Relaxed surfaces of YCsTe2 (R-3m)

Miller indices refer to the conventional cell with roughly a = 4.5 Å, c = 26.6 Å. A slab's termination, or an adsorbate's site, needn't be the most stable one. Unless it was free, the lattice is the bulk crystal's, which may come from another functional.

A (10-14) slab (5 Cs, 10 Te and 5 Y atoms), relaxed in r2SCAN+rVV10:
20
Lattice="4.5038 0 0 0 10.2696 0 0 0 30.3567" pbc="T T F"
Cs 2.252 3.058 8.146
Te 0 6.185 8.149
Te 0 0.026 8.681
Y 2.252 8.14 8.748
Te 2.252 8.162 11.706
Y 0 0.051 11.8
Cs 0 5.115 11.789
Te 2.252 2.142 12.033
Te 0 10.134 14.905
Y 2.252 1.975 15.178
Cs 2.252 7.11 15.178
Te 0 4.086 15.451
Te 2.252 1.808 18.323
Y 0 3.899 18.557
Cs 0 9.105 18.567
Te 2.252 6.058 18.65
Y 2.252 6.08 21.609
Te 0 3.925 21.676
Cs 2.252 0.892 22.211
Te 0 8.035 22.208

A (10-17) slab (12 Cs, 24 Te and 12 Y atoms), relaxed in r2SCAN+rVV10:
48
Lattice="9.0076 0 0 -2.2519 12.6983 0 0 0 32.7003" pbc="T T F"
Cs -0.002 8.807 8.119
Te 2.274 6.286 9.256
Te 6.734 6.285 9.257
Te 2.248 2.189 9.781
Te 6.76 2.216 9.791
Y 0.004 4.267 9.888
Y 4.5 4.251 9.874
Cs 2.299 12.059 10.819
Cs 6.708 12.056 10.822
Te 4.503 9.237 11.925
Te 0 9.254 11.887
Y 2.265 7.161 12.239
Y 6.742 7.16 12.236
Te 4.502 5.039 12.724
Te 0.002 5.055 12.736
Cs 2.249 2.13 13.629
Cs 6.759 2.14 13.639
Te 2.253 12.023 14.674
Te 6.754 12.022 14.67
Y -0.002 9.919 14.975
Y 4.505 9.906 14.968
Te 2.243 7.804 15.279
Te 6.765 7.802 15.276
Cs 4.501 4.956 16.346
Cs 0.002 4.947 16.354
Te 2.261 2.099 17.421
Te 6.747 2.101 17.424
Y 2.253 12.682 17.725
Y 6.754 12.695 17.732
Te -0.001 10.578 18.026
Te 4.505 10.579 18.031
Cs 2.255 7.773 19.072
Cs 6.752 7.762 19.061
Te 4.502 4.848 19.965
Te 0.001 4.864 19.976
Y 2.239 2.742 20.461
Y 6.769 2.743 20.464
Te 4.503 0.649 20.813
Te 0 0.666 20.775
Cs -0.047 10.542 21.881
Cs 4.551 10.545 21.878
Y 4.5 5.636 22.812
Y 0.004 5.652 22.827
Te 2.255 7.713 22.92
Te 6.752 7.687 22.91
Te 2.229 3.617 23.444
Te 6.778 3.618 23.443
Cs 4.505 1.095 24.581

A (10-11) slab (8 Cs, 16 Te and 8 Y atoms), relaxed in r2SCAN+rVV10:
32
Lattice="9.0076 0 0 -2.2519 8.9504 0 0 0 31.8161" pbc="T T F"
Cs 2.239 4.48 7.893
Te 0.009 7.237 8.974
Te 4.495 7.204 8.988
Y 2.263 8.721 10.328
Y 6.745 8.702 10.316
Te 2.245 1.828 11.051
Te 6.764 1.766 11.112
Cs -0.062 4.705 11.847
Cs 4.566 4.698 11.857
Te 2.24 7.573 13.061
Te 6.768 7.59 13.064
Y 2.255 0.601 13.98
Y 6.752 0.58 13.984
Te -0.003 2.429 15.007
Te 4.507 2.441 14.994
Cs 2.247 5.32 15.902
Cs 6.761 5.33 15.914
Te 0.003 8.221 16.809
Te 4.501 8.209 16.822
Y -0.003 1.099 17.836
Y 4.507 1.12 17.833
Te 2.24 3.06 18.752
Te 6.768 3.077 18.755
Cs 0.062 5.945 19.97
Cs 4.441 5.952 19.959
Te 2.244 8.884 20.704
Te 6.763 8.822 20.765
Y 2.262 1.948 21.5
Y 6.745 1.929 21.488
Te -0.009 3.413 22.842
Te 4.512 3.446 22.828
Cs 6.768 6.17 23.923

A (0001) slab (4 Cs, 8 Te and 4 Y atoms), relaxed in r2SCAN+rVV10:
16
Lattice="4.5038 0 0 0 7.8008 0 0 0 34.091" pbc="T T F"
Cs 0 7.786 8.561
Te 0 2.639 10.895
Te 2.252 6.464 10.937
Y 2.252 1.329 12.597
Y 0 5.172 12.639
Te 0 0.001 14.295
Te 2.252 3.899 14.333
Cs 2.252 6.526 17.032
Cs 0 2.574 17.059
Te 2.252 1.299 19.796
Te 0 5.202 19.758
Y 2.252 3.929 21.452
Y 0 7.772 21.494
Te 0 2.637 23.154
Te 2.252 6.462 23.196
Cs 2.252 1.315 25.53

A (1 0 -1 10) slab (7 Cs, 14 Te and 7 Y atoms), relaxed in r2SCAN+rVV10:
28
Lattice="4.5038 0 0 0 15.7307 0 0 0 30.8956" pbc="T T F"
Cs 0 14.401 7.547
Te 0 10.871 8.258
Y 2.252 8.948 9.174
Te 0 6.898 9.4
Te 2.252 14.184 10.393
Cs 2.252 4.14 10.867
Y 0 12.155 11.123
Te 2.252 10.147 11.879
Te 0 1.651 12.568
Cs 0 7.398 13.211
Y 2.252 15.409 13.284
Te 0 13.351 13.951
Te 2.252 4.843 14.728
Y 0 2.836 15.448
Cs 2.252 10.701 15.448
Te 2.252 0.829 16.168
Te 0 8.052 16.945
Y 2.252 5.994 17.611
Cs 0 14.004 17.684
Te 0 4.021 18.327
Te 2.252 11.256 19.017
Y 0 9.247 19.772
Cs 2.252 1.532 20.029
Te 2.252 7.219 20.503
Te 0 14.504 21.495
Y 2.252 12.455 21.722
Te 0 10.532 22.638
Cs 0 7.002 23.349

A (13-44) slab (10 Cs, 20 Te and 10 Y atoms), relaxed in r2SCAN+rVV10:
40
Lattice="10.2696 0 0 -2.369 14.1871 0 0 0 27.9586" pbc="T T F"
Cs 0.45 10.359 7.871
Te 3.732 3.768 8.092
Te -0.243 13.746 9.239
Cs 7.036 2.792 9.661
Y 3.763 6.217 9.713
Te 3.617 9.16 9.944
Te 7.929 9.937 10.231
Y 2.279 2.343 10.319
Cs 2.854 12.676 11.164
Te 1.66 5.198 11.453
Te 6.05 5.914 11.513
Y -1.998 12.628 11.464
Te -0.117 1.468 12.107
Cs 0.558 8.714 12.235
Y 5.874 8.984 12.204
Te 4.294 2.022 12.49
Te 5.91 11.85 13.345
Cs 8.916 4.873 13.486
Y 3.92 4.951 13.575
Te -0.057 12.227 13.67
Te 3.614 7.953 14.289
Y 2.006 1.043 14.384
Cs 7.279 1.121 14.473
Te 7.917 8.331 14.613
Te 1.632 3.971 15.468
Cs 2.998 11.466 15.723
Y 7.952 11.197 15.755
Te 6.043 4.526 15.852
Te 10.145 0.079 16.445
Te 4.265 0.795 16.506
Y 5.555 7.553 16.495
Cs 0.703 7.505 16.795
Y 3.646 3.651 17.64
Te 5.897 10.244 17.728
Te -0.061 11.021 18.015
Y -0.207 13.963 18.246
Cs 9.159 3.202 18.297
Te 3.8 6.435 18.719
Te 2.193 2.226 19.866
Cs 3.107 9.821 20.088

A (13-44) slab (15 Cs, 30 Te and 15 Y atoms), relaxed in r2SCAN+rVV10:
60
Lattice="10.2696 0 0 -2.369 14.1871 0 0 0 33.2971" pbc="T T F"
Cs 0.427 10.368 7.852
Te 3.755 3.713 8.145
Te -0.344 13.796 9.183
Cs 7.056 2.749 9.73
Y 3.806 6.191 9.715
Te 3.652 9.141 9.921
Te 7.983 9.934 10.262
Y 2.251 2.349 10.383
Cs 2.801 12.701 11.01
Y -2.049 12.674 11.404
Te 1.679 5.223 11.456
Te 6.101 5.888 11.506
Te -0.144 1.483 12.193
Y 5.894 8.939 12.195
Cs 0.675 8.744 12.26
Te 4.261 1.97 12.54
Te 5.81 11.868 13.239
Cs 9.006 4.89 13.527
Y 3.943 4.949 13.586
Te -0.087 12.282 13.59
Te 3.807 7.907 14.408
Cs 7.185 1.043 14.536
Y 1.985 1.053 14.525
Te 7.982 8.392 14.536
Cs 2.854 11.341 15.535
Y 7.909 11.305 15.509
Te 1.808 3.951 15.564
Te 6.05 4.457 15.739
Te 10.141 0.062 16.545
Cs 0.791 7.423 16.649
Y 5.925 7.423 16.649
Te 4.079 0.597 16.752
Te 5.801 10.389 17.558
Te -0.226 10.895 17.733
Y 3.942 3.542 17.788
Cs 8.997 3.506 17.762
Te 3.869 6.455 18.761
Y -0.404 13.794 18.772
Cs 4.666 13.804 18.761
Te 8.044 6.94 18.889
Te 1.669 2.565 19.707
Y 7.908 9.897 19.711
Cs 2.845 9.957 19.77
Te 6.041 2.978 20.058
Te 7.59 12.877 20.757
Cs 0.906 6.102 21.037
Y 5.957 5.907 21.102
Te 1.725 13.364 21.104
Te 5.75 8.959 21.791
Te -0.097 9.624 21.841
Y 3.63 2.172 21.893
Cs 9.05 2.145 22.287
Y -0.67 12.497 22.914
Te 3.868 4.913 23.035
Te 8.199 5.706 23.376
Y 8.045 8.656 23.582
Cs 4.794 12.098 23.567
Te 1.925 1.05 24.114
Te 8.096 11.134 25.152
Cs 1.155 4.479 25.445

A (01-12) slab (4 Cs, 8 Te and 4 Y atoms), relaxed in r2SCAN+rVV10:
16
Lattice="4.5038 0 0 0 9.2293 0 0 0 31.0583" pbc="T T F"
Te 0 7.225 8.234
Cs 0 3.737 9.487
Y 2.252 7.912 10.043
Te 0 0.235 11.644
Te 2.252 5.629 11.976
Cs 2.252 2.373 13.71
Y 0 7.048 13.65
Te 2.252 8.256 15.372
Te 0 4.708 15.686
Cs 0 1.361 17.348
Y 2.252 5.917 17.408
Te 0 7.336 19.082
Te 2.252 3.5 19.415
Y 0 5.052 21.015
Cs 2.252 9.227 21.571
Te 2.252 5.739 22.825

A (12-32) slab (7 Cs, 14 Te and 7 Y atoms), relaxed in r2SCAN+rVV10:
28
Lattice="10.2696 0 0 -4.3441 10.3382 0 0 0 26.5225" pbc="T T F"
Cs 0.262 8.034 7.913
Te 3.7 3.806 8.012
Y 3.969 6.389 9.364
Te 3.699 9.32 9.351
Te -2.192 10.158 9.631
Cs 6.989 2.66 9.796
Y 2.242 2.683 10.457
Te 1.707 5.725 11.101
Te 6.201 6.274 11.208
Y 5.947 9.41 11.629
Cs 0.701 9.33 11.858
Te -0.11 2.056 12.361
Te 4.187 2.558 12.69
Cs -1.184 5.584 13.261
Y 3.95 5.584 13.261
Te 3.713 8.61 13.832
Te -2.259 9.112 14.161
Cs 7.2 1.838 14.665
Y 1.953 1.758 14.894
Te 1.699 4.894 15.314
Te 6.193 5.443 15.421
Y 5.659 8.485 16.065
Cs 0.911 8.509 16.726
Te -0.177 1.01 16.891
Te 4.202 1.848 17.171
Y 3.932 4.779 17.158
Te 4.2 7.362 18.51
Cs 7.639 3.134 18.609

A (11-26) slab (7 Cs, 14 Te and 7 Y atoms), relaxed in r2SCAN+rVV10:
28
Lattice="7.8008 0 0 2.6003 9.935 0 0 0 29.9619" pbc="T T F"
Te 7.964 6.869 8.152
Cs 1.212 3.307 8.577
Y 2.622 7.724 9.436
Te 4.933 9.542 9.613
Te 3.975 5.262 10.245
Cs 5.213 1.841 10.775
Y 6.505 6.995 10.821
Te 9.049 8.4 11.937
Te 7.78 4.39 12.131
Cs 1.299 0.928 12.99
Y 2.603 5.8 13.043
Te 5.207 7.353 13.704
Te 3.93 3.297 14.182
Y 6.501 4.831 14.981
Cs 7.801 9.798 14.981
Te 9.072 6.365 15.779
Te 7.794 2.308 16.258
Y 2.597 3.861 16.919
Cs 3.902 8.734 16.972
Te 5.221 5.272 17.831
Te 3.952 1.261 18.025
Y 6.496 2.667 19.141
Cs 7.789 7.821 19.187
Te 1.225 4.399 19.717
Te 0.267 0.12 20.348
Y 2.578 1.937 20.526
Cs 3.988 6.354 21.384
Te 5.037 2.793 21.81
